Relaxed structures: I41/a SrMoO4(112) on I4122 CdAs2(100)

2 cells of SrMoO4(112) on 3 of CdAs2(100), with [1-10] along [010]; the film is strained by +4.9% and −0.2% in the plane and −1.4% along its normal. The learned potential PET-MAD placed the film on the substrate, for up to three pairs of terminations. DFT then relaxed up to 6 Å on each side of the interface, with the rest of the substrate held and the rest of the film rigid, and the same atoms of each slab alone.

The interface (72 As, 36 Cd, 24 Mo, 96 O and 24 Sr atoms), relaxed in r2SCAN+rVV10:
252
Lattice="0 7.9968 0 -14.1025 0 0 0 0 57.6" pbc="T T F"
Cd -14.021 0.507 7.089
Cd -9.32 0.507 7.089
Cd -4.62 0.507 7.089
As -12.112 2.208 7.178
As -7.411 2.208 7.178
As -2.71 2.208 7.178
As -13.511 3.607 8.616
As -8.81 3.607 8.616
As -4.109 3.607 8.616
As -11.251 0.548 8.789
As -6.551 0.548 8.789
As -1.85 0.548 8.789
As -9.939 2.097 10.186
As -5.238 2.097 10.186
As -0.537 2.097 10.186
Cd -11.802 4.062 10.604
Cd -7.101 4.062 10.604
Cd -2.4 4.062 10.604
Cd -13.014 0.09 10.868
Cd -8.313 0.09 10.868
Cd -3.612 0.09 10.868
As -9.995 5.995 11.228
As -5.295 5.995 11.228
As -0.594 5.995 11.228
As -13.515 4.482 12.726
As -8.814 4.482 12.726
As -4.113 4.482 12.726
As -11.165 7.513 12.726
As -6.464 7.513 12.726
As -1.763 7.513 12.726
As -12.34 5.998 14.242
As -7.639 5.998 14.242
As -2.938 5.998 14.242
Cd -9.402 0 14.726
Cd -4.701 0 14.726
Cd 0 0 14.726
Cd -10.577 3.998 14.726
Cd -5.876 3.998 14.726
Cd -1.175 3.998 14.726
As -12.34 1.999 15.21
As -7.639 1.999 15.21
As -2.938 1.999 15.21
As -11.165 0.484 16.725
As -6.464 0.484 16.725
As -1.763 0.484 16.725
As -13.515 3.514 16.725
As -8.814 3.514 16.725
As -4.113 3.514 16.725
As -9.989 1.999 18.24
As -5.288 1.999 18.24
As -0.588 1.999 18.24
Cd -12.927 0 18.724
Cd -8.226 0 18.724
Cd -3.526 0 18.724
Cd -11.752 3.998 18.724
Cd -7.051 3.998 18.724
Cd -2.35 3.998 18.724
As -9.989 5.998 19.208
As -5.288 5.998 19.208
As -0.588 5.998 19.208
As -13.515 4.482 20.723
As -8.814 4.482 20.723
As -4.113 4.482 20.723
As -11.165 7.513 20.723
As -6.464 7.513 20.723
As -1.763 7.513 20.723
As -12.34 5.998 22.238
As -7.639 5.998 22.238
As -2.938 5.998 22.238
Cd -9.402 0 22.722
Cd -4.701 0 22.722
Cd 0 0 22.722
Cd -10.577 3.998 22.722
Cd -5.876 3.998 22.722
Cd -1.175 3.998 22.722
As -12.34 1.999 23.206
As -7.639 1.999 23.206
As -2.938 1.999 23.206
As -11.165 0.484 24.722
As -6.464 0.484 24.722
As -1.763 0.484 24.722
As -13.515 3.514 24.722
As -8.814 3.514 24.722
As -4.113 3.514 24.722
As -10 2.013 26.238
As -5.28 2.001 26.238
As -0.563 1.985 26.239
Cd -2.185 4.16 26.444
Cd -6.964 4.133 26.507
Cd -11.705 4.124 26.589
Cd -8.185 0.109 26.87
Cd -3.416 0.116 26.902
Cd -12.805 0.1 26.96
As -5.308 6.138 27.094
As -10.061 6.13 27.252
As -0.574 6.126 27.266
As -4.033 4.493 28.437
As -13.526 4.436 28.618
As -8.728 4.556 28.589
As -6.39 7.607 28.76
As -1.726 7.548 28.913
As -11.144 7.484 28.998
Cd -6.022 4.136 29.969
Cd -10.673 3.794 30.135
As -3.151 6.001 30.129
As -7.702 6.138 30.163
Cd -1.463 3.995 30.255
As -12.403 5.845 30.317
O -6.973 2.824 31.454
O -13.963 2.928 31.48
O -10.087 2.703 32.07
O -2.894 2.684 32.132
O -12.216 0.864 32.514
O -5.109 0.873 32.501
O -9.594 7.798 32.803
O -2.486 7.783 32.815
Mo -10.602 1.263 33.017
Mo -3.487 1.258 33.02
Sr -7.086 7.433 33.049
Sr -0.044 7.369 32.996
Mo -7.089 3.247 33.14
Sr -3.445 5.189 33.138
Sr -10.507 5.327 33.133
Mo -14.07 3.285 33.177
O -8.117 4.699 33.278
O -0.995 4.761 33.27
O -5.465 3.736 33.702
O -12.447 3.758 33.746
O -7.678 1.76 33.942
O -0.546 1.78 33.952
O -12.021 6.829 34.479
O -4.957 6.788 34.461
O -10.586 1.678 34.75
O -3.515 1.678 34.76
O -7.903 6.684 35.352
O -0.84 6.7 35.364
O -10.09 4.84 35.561
O -3.027 4.83 35.565
O -0.396 3.777 35.941
O -7.464 3.758 35.955
Sr -8.531 1.191 36.218
Sr -1.469 1.195 36.205
Sr -12.005 3.209 36.206
Sr -4.959 3.194 36.192
Mo -8.468 5.209 36.179
Mo -1.407 5.222 36.179
Mo -12.063 7.199 36.216
Mo -5.002 7.18 36.193
O -6.004 0.639 36.381
O -13.054 0.657 36.423
O -3.391 7.553 36.841
O -10.445 7.565 36.851
O -12.663 5.737 37.035
O -5.611 5.729 37.024
O -9.917 2.78 37.633
O -2.866 2.78 37.633
O -8.537 5.544 37.918
O -1.485 5.544 37.918
O -12.889 2.639 38.525
O -5.838 2.639 38.525
O -8.01 0.779 38.684
O -0.959 0.779 38.684
O -12.472 7.699 39.149
O -5.421 7.699 39.149
Mo -13.467 1.167 39.35
Mo -6.415 1.167 39.35
Mo -9.979 3.164 39.367
Mo -2.928 3.164 39.367
Sr -13.488 5.163 39.362
Sr -6.437 5.163 39.362
Sr -9.958 7.164 39.355
Sr -2.907 7.164 39.355
O -10.968 4.633 39.567
O -3.917 4.633 39.567
O -8.38 3.544 40.028
O -1.329 3.544 40.028
O -10.561 1.694 40.194
O -3.51 1.694 40.194
O -7.863 6.779 40.799
O -0.811 6.779 40.799
O -13.534 1.546 41.085
O -6.482 1.546 41.085
O -10.835 6.638 41.691
O -3.783 6.638 41.691
O -13.007 4.778 41.85
O -5.956 4.778 41.85
O -10.418 3.701 42.315
O -3.367 3.701 42.315
Sr -11.434 1.164 42.528
Sr -4.383 1.164 42.528
Sr -7.904 3.166 42.521
Sr -0.853 3.166 42.521
Mo -11.412 5.166 42.516
Mo -4.361 5.166 42.516
Mo -7.925 7.163 42.533
Mo -0.874 7.163 42.533
O -8.914 0.634 42.734
O -1.863 0.634 42.734
O -13.377 7.542 43.194
O -6.326 7.542 43.194
O -8.507 5.693 43.36
O -1.456 5.693 43.36
O -12.86 2.78 43.965
O -5.808 2.78 43.965
O -11.479 5.544 44.251
O -4.428 5.544 44.251
O -8.78 2.639 44.858
O -1.729 2.639 44.858
O -10.974 0.797 45.025
O -3.923 0.797 45.025
O -8.352 7.736 45.529
O -1.301 7.736 45.529
Mo -9.377 1.185 45.697
Mo -2.326 1.185 45.697
Mo -12.928 3.123 45.696
Mo -5.877 3.123 45.696
Sr -9.39 5.175 45.72
Sr -2.338 5.175 45.72
Sr -12.886 7.099 45.684
Sr -5.835 7.099 45.684
O -13.947 4.559 45.908
O -6.896 4.559 45.908
O -11.328 3.54 46.35
O -4.277 3.54 46.35
O -13.488 1.628 46.486
O -6.436 1.628 46.486
O -10.799 6.818 47.119
O -3.748 6.818 47.119
O -9.428 1.593 47.428
O -2.377 1.593 47.428
O -13.758 6.489 48.038
O -6.707 6.489 48.038
O -8.94 4.561 48.163
O -1.889 4.561 48.163
Sr -7.252 0.869 48.693
Sr -0.201 0.869 48.693
O -13.395 3.469 48.707
O -6.344 3.469 48.707
Sr -10.962 3.209 48.778
Sr -3.911 3.209 48.778
Mo -7.332 4.987 48.836
Mo -0.28 4.987 48.836
Mo -10.836 7.158 48.879
Mo -3.784 7.158 48.879
O -11.863 0.617 49.201
O -4.812 0.617 49.201
O -9.229 7.568 49.45
O -2.178 7.568 49.45
O -11.364 5.67 49.643
O -4.313 5.67 49.643
O -7.542 5.277 50.493
O -0.491 5.277 50.493

The strained slab of I41/a SrMoO4(112) alone (24 Mo, 96 O and 24 Sr atoms), relaxed in r2SCAN+rVV10:
144
Lattice="0 7.9968 0 -14.1025 0 0 0 0 33.6" pbc="T T F"
O -13.85 3.088 7.261
O -6.8 3.087 7.261
O -10.01 2.673 8.107
O -2.959 2.673 8.106
O -12.159 0.795 8.3
O -5.108 0.794 8.3
O -9.518 7.741 8.552
O -2.467 7.741 8.551
Mo -10.552 1.194 8.877
Mo -3.501 1.194 8.877
Mo -14.054 3.359 8.922
Mo -7.003 3.359 8.922
Sr -10.423 5.136 8.962
Sr -3.372 5.136 8.962
Sr -7.079 7.475 9.036
Sr -0.028 7.475 9.036
O -7.996 4.874 9.061
O -0.945 4.874 9.061
O -12.439 3.788 9.583
O -5.388 3.788 9.582
O -7.615 1.847 9.718
O -0.564 1.847 9.717
O -11.943 6.772 10.314
O -4.892 6.772 10.314
O -10.589 1.533 10.638
O -3.538 1.533 10.638
O -7.886 6.734 11.257
O -0.835 6.733 11.257
O -10.044 4.813 11.389
O -2.994 4.813 11.389
O -7.423 3.799 11.821
O -0.372 3.799 11.821
Sr -11.989 3.183 12.022
Sr -4.938 3.182 12.022
Mo -8.443 5.233 12.04
Mo -1.392 5.233 12.04
Mo -11.997 7.189 12.043
Mo -4.946 7.189 12.043
Sr -8.491 1.247 12.055
Sr -1.439 1.247 12.055
O -13.019 0.639 12.215
O -5.968 0.639 12.215
O -10.395 7.551 12.717
O -3.344 7.551 12.717
O -12.616 5.749 12.881
O -5.565 5.749 12.881
O -9.904 2.787 13.491
O -2.853 2.787 13.491
O -8.524 5.551 13.776
O -1.473 5.551 13.776
O -12.876 2.646 14.383
O -5.825 2.646 14.383
O -7.998 0.786 14.542
O -0.947 0.786 14.542
O -12.46 7.706 15.007
O -5.409 7.706 15.007
Mo -13.454 1.174 15.207
Mo -6.403 1.174 15.207
Mo -9.967 3.171 15.225
Mo -2.916 3.171 15.225
Sr -13.476 5.169 15.22
Sr -6.425 5.169 15.22
Sr -9.945 7.171 15.212
Sr -2.894 7.171 15.212
O -10.956 4.639 15.425
O -3.904 4.639 15.425
O -8.368 3.55 15.886
O -1.317 3.55 15.886
O -10.548 1.701 16.051
O -3.497 1.701 16.051
O -7.85 6.785 16.657
O -0.799 6.785 16.657
O -13.521 1.552 16.942
O -6.47 1.552 16.942
O -10.822 6.644 17.549
O -3.771 6.644 17.549
O -12.995 4.784 17.708
O -5.944 4.784 17.708
O -10.406 3.708 18.173
O -3.354 3.708 18.173
Sr -11.422 1.171 18.386
Sr -4.37 1.171 18.386
Sr -7.891 3.172 18.379
Sr -0.84 3.172 18.379
Mo -11.4 5.172 18.374
Mo -4.349 5.172 18.374
Mo -7.913 7.169 18.391
Mo -0.861 7.169 18.391
O -8.901 0.641 18.591
O -1.85 0.641 18.591
O -13.365 7.549 19.052
O -6.314 7.549 19.052
O -8.494 5.699 19.218
O -1.443 5.699 19.218
O -12.847 2.787 19.823
O -5.796 2.787 19.823
O -11.467 5.551 20.108
O -4.416 5.551 20.108
O -8.768 2.646 20.715
O -1.717 2.646 20.715
O -10.961 0.803 20.883
O -3.91 0.803 20.883
O -8.34 7.742 21.387
O -1.288 7.742 21.387
Sr -12.874 7.106 21.542
Sr -5.822 7.106 21.542
Mo -9.364 1.192 21.555
Mo -2.313 1.192 21.555
Mo -12.915 3.13 21.554
Mo -5.864 3.13 21.554
Sr -9.377 5.182 21.578
Sr -2.326 5.182 21.578
O -13.934 4.566 21.766
O -6.883 4.566 21.766
O -11.316 3.547 22.207
O -4.264 3.547 22.207
O -13.475 1.635 22.343
O -6.424 1.635 22.343
O -10.787 6.824 22.977
O -3.736 6.824 22.977
O -9.415 1.6 23.285
O -2.364 1.6 23.285
O -13.745 6.496 23.895
O -6.694 6.496 23.895
O -8.927 4.568 24.02
O -1.876 4.568 24.02
Sr -7.24 0.876 24.551
Sr -0.188 0.876 24.551
Sr -10.949 3.216 24.635
Sr -3.898 3.216 24.635
O -13.383 3.475 24.565
O -6.331 3.475 24.565
Mo -7.319 4.994 24.694
Mo -0.268 4.994 24.694
Mo -10.823 7.165 24.737
Mo -3.772 7.165 24.737
O -11.85 0.624 25.059
O -4.799 0.624 25.059
O -9.216 7.574 25.307
O -2.165 7.574 25.307
O -11.352 5.676 25.501
O -4.301 5.676 25.501
O -7.53 5.283 26.35
O -0.478 5.283 26.35
